Relaxed point defects in Hg2CdTe2S (Cmc21)

Each is one defect in a periodic cell, named by the atoms that it adds and removes. Nearby atoms may have rearranged, and its site needn't be the most stable one. Unless it was free, the lattice is the bulk crystal's, which may come from another functional.

One interstitial I atom (Cd12Hg24IS12Te24), relaxed in r2SCAN+rVV10 with the lattice free:
73
Lattice="-13.4239 0.1238 -0.0062 0.0066 0.0582 14.6129 20.0185 11.4003 -21.8642" pbc="T T T"
Cd 13.308 10.343 -18.501
Hg 8.742 9.974 -18.261
Hg 4.454 10.167 -18.271
Cd 6.68 8.63 -14.961
Hg 11.24 8.922 -14.513
Hg 15.459 8.975 -14.532
Te 4.549 10.196 -13.901
Te 8.794 10.105 -13.767
S 13.367 10.216 -13.733
Cd 6.689 6.399 -11.262
Hg 4.911 9.873 -11.184
Cd 13.633 10.603 -11.249
Hg -2.088 6.436 -10.922
Hg 8.894 10.018 -10.938
Te 11.354 9.028 -10.159
S 6.776 8.682 -10.104
Te 16.293 11.112 -9.964
I 1.617 8.273 -9.854
Cd -0.054 4.912 -7.601
Cd 6.61 8.712 -7.554
Hg 11.255 8.93 -7.331
Hg 4.471 5.118 -7.231
Hg 8.699 5.054 -7.236
Hg 15.487 8.937 -6.783
Te -2.237 6.359 -6.5
S 6.6 6.402 -6.504
Te 8.827 10.119 -6.478
Te 4.513 10.339 -6.507
Te 2.087 6.297 -6.352
S 13.331 10.251 -6.44
Cd -0.043 2.71 -4.03
Cd 6.489 6.668 -3.995
Hg -9.235 2.505 -3.672
Hg -2.052 6.389 -3.686
Hg -5.312 3.045 -3.522
Hg 2.033 6.285 -3.487
S 6.545 8.926 -2.865
S -0.086 4.983 -2.808
Te 4.46 5.072 -2.814
Te 8.753 5.469 -2.775
Te 11.177 8.937 -2.759
Te 15.471 8.889 -2.781
Te -2.501 2.153 -2.679
Cd -6.728 1.086 -0.305
Cd -0.035 4.923 -0.26
Hg 4.588 5.103 0.017
Hg 2.1 1.277 0.095
Hg -2.091 1.564 0.107
Hg 8.759 5.125 0.065
Te 2.168 6.375 0.77
S 6.649 6.434 0.825
Te -8.888 2.545 0.86
Te -4.621 2.565 0.88
S 0.064 2.654 0.907
Te -2.196 6.388 0.854
Cd -0.167 2.62 3.443
Hg 2.089 5.64 3.445
Hg -8.887 2.412 3.703
Hg -4.712 2.601 3.718
Te -11.353 1.297 4.433
S -6.749 1.217 4.505
S -0.129 4.941 4.476
Te 4.551 5.007 4.528
Te 8.896 5.148 4.54
Te -2.351 1.283 4.57
Cd -6.72 1.126 7.042
Hg 2.086 1.283 7.253
Hg -2.19 1.496 7.427
Te -8.935 2.574 8.129
S 0.017 2.643 8.076
Te -4.636 2.583 8.3
Te 1.902 1.172 11.849
S -7.019 1.409 11.795
